Relaxed point defects in HfMoSi (Pnma)

Each is one defect in a periodic cell, named by the atoms that it adds and removes. Nearby atoms may have rearranged, and its site needn't be the most stable one. Unless it was free, the lattice is the bulk crystal's, which may come from another functional.

Cu in place of one Hf atom (CuHf15Mo16Si16), relaxed in r2SCAN:
48
Lattice="-6.9275 -6.9726 0 6.9275 -6.9726 0 6.9275 0 8.174" pbc="T T T"
Mo 0.945 -13.074 0.538
Mo 0.94 -9.564 0.514
Mo 0.903 -6.101 0.539
Mo 0.94 -2.638 0.514
Si -1.684 -9.584 1.122
Si 5.243 -9.591 1.122
Si -1.695 -6.101 1.129
Si 5.251 -6.101 1.121
Hf 3.16 -11.323 1.38
Hf -3.767 -7.852 1.38
Hf 3.166 -7.845 1.378
Hf 3.166 -4.357 1.378
Hf -0.289 -11.33 2.709
Hf -0.305 -7.845 2.733
Hf 6.638 -7.845 2.709
Hf -0.305 -4.357 2.733
Si 1.807 -13.074 2.991
Si 1.788 -9.586 2.984
Si 1.786 -6.101 2.983
Si 1.788 -2.616 2.984
Mo 4.404 -9.564 3.607
Mo -2.525 -6.101 3.599
Mo 4.387 -6.101 3.571
Mo 4.404 -2.638 3.607
Mo 2.542 -11.333 4.61
Mo 2.538 -7.847 4.614
Mo 9.469 -7.842 4.61
Mo 2.538 -4.355 4.614
Cu 7.045 -6.101 4.938
Si 5.152 -11.316 5.219
Si 5.184 -7.783 5.228
Si 5.184 -4.419 5.228
Si 5.152 -0.886 5.219
Hf 7.241 -9.564 5.461
Hf 0.304 -6.101 5.473
Hf 7.241 -2.639 5.461
Hf 3.76 -9.593 6.824
Hf 3.754 -6.101 6.845
Hf 10.722 -6.101 6.812
Hf 3.76 -2.609 6.824
Si 8.569 -7.761 7.015
Si 8.569 -4.441 7.015
Si 1.68 -7.853 7.071
Si 1.68 -4.349 7.071
Mo 6.011 -11.326 7.671
Mo 6.004 -7.84 7.679
Mo 6.004 -4.362 7.679
Mo 6.011 -0.876 7.671

Cu in place of one Mo atom (CuHf16Mo15Si16), relaxed in r2SCAN:
48
Lattice="-6.9275 -6.9726 0 6.9275 -6.9726 0 6.9275 0 8.174" pbc="T T T"
Cu 1.03 -13.071 0.543
Mo 0.918 -9.526 0.506
Mo 0.927 -6.098 0.513
Mo 0.918 -2.671 0.506
Si -1.69 -9.584 1.113
Si 5.238 -9.585 1.113
Si -1.71 -6.098 1.115
Si 5.267 -6.098 1.082
Hf 3.173 -11.302 1.371
Hf -3.755 -7.866 1.371
Hf 3.164 -7.824 1.375
Hf 3.164 -4.372 1.375
Hf -0.306 -11.312 2.702
Hf 6.621 -7.857 2.702
Hf -0.307 -7.831 2.72
Hf -0.307 -4.365 2.72
Si 1.773 -13.071 2.953
Si 1.776 -9.577 2.96
Si 1.78 -6.098 2.99
Si 1.776 -2.619 2.96
Mo 4.388 -9.576 3.575
Mo -2.545 -6.098 3.57
Mo 4.418 -6.098 3.559
Mo 4.388 -2.62 3.576
Mo 2.532 -11.337 4.594
Mo 2.545 -7.846 4.604
Mo 9.46 -7.832 4.594
Mo 2.545 -4.35 4.604
Si 5.139 -11.318 5.213
Si 5.159 -7.841 5.204
Si 5.159 -4.355 5.204
Si 5.14 -0.878 5.213
Hf 7.241 -6.098 5.435
Hf 0.32 -9.583 5.453
Hf 7.247 -9.586 5.452
Hf 0.279 -6.098 5.504
Hf 3.76 -9.571 6.813
Hf 3.785 -6.098 6.81
Hf 10.717 -6.098 6.81
Hf 3.761 -2.626 6.813
Si 8.631 -7.823 7.041
Si 8.631 -4.374 7.041
Si 8.603 -11.342 7.11
Si 1.675 -7.826 7.111
Mo 6.025 -11.307 7.667
Mo 6.016 -7.828 7.668
Mo 6.016 -4.368 7.668
Mo 6.025 -0.889 7.668

Cu in place of one Si atom (CuHf16Mo16Si15), relaxed in r2SCAN:
48
Lattice="-6.9275 -6.9726 0 6.9275 -6.9726 0 6.9275 0 8.174" pbc="T T T"
Mo 0.922 -13.071 0.511
Mo 0.926 -9.589 0.507
Mo 0.923 -6.098 0.485
Mo 0.926 -2.607 0.507
Si -1.686 -9.569 1.121
Si 5.242 -9.6 1.121
Cu -1.704 -6.098 1.134
Si 5.245 -6.098 1.122
Hf 3.172 -11.352 1.361
Hf -3.756 -7.817 1.361
Hf 3.164 -7.842 1.363
Hf 3.163 -4.354 1.362
Hf -0.323 -7.824 2.729
Hf 6.623 -7.844 2.721
Hf -0.323 -4.372 2.729
Hf 6.623 -4.352 2.721
Si 1.777 -13.071 2.972
Si 1.78 -9.58 2.964
Si 1.776 -6.098 2.952
Si 1.78 -2.617 2.964
Mo 4.392 -9.578 3.581
Mo -2.549 -6.098 3.628
Mo 4.385 -6.098 3.573
Mo 4.392 -2.618 3.581
Mo 2.547 -11.324 4.597
Mo 2.543 -7.834 4.597
Mo 9.475 -7.844 4.598
Mo 2.543 -4.363 4.597
Si 5.155 -11.32 5.215
Si 5.161 -7.839 5.208
Si 5.161 -4.358 5.208
Si 5.155 -0.876 5.215
Hf 0.313 -9.583 5.459
Hf 7.24 -9.586 5.459
Hf 0.306 -6.098 5.456
Hf 7.238 -6.098 5.469
Hf 3.777 -9.578 6.81
Hf 3.799 -6.098 6.805
Hf 10.71 -6.098 6.815
Hf 3.777 -2.619 6.81
Si 1.7 -7.833 7.058
Si 8.63 -7.845 7.055
Si 1.7 -4.363 7.058
Si 8.63 -4.351 7.055
Mo 6.008 -11.33 7.673
Mo 6.031 -7.861 7.652
Mo 6.031 -4.335 7.652
Mo 6.008 -0.866 7.673
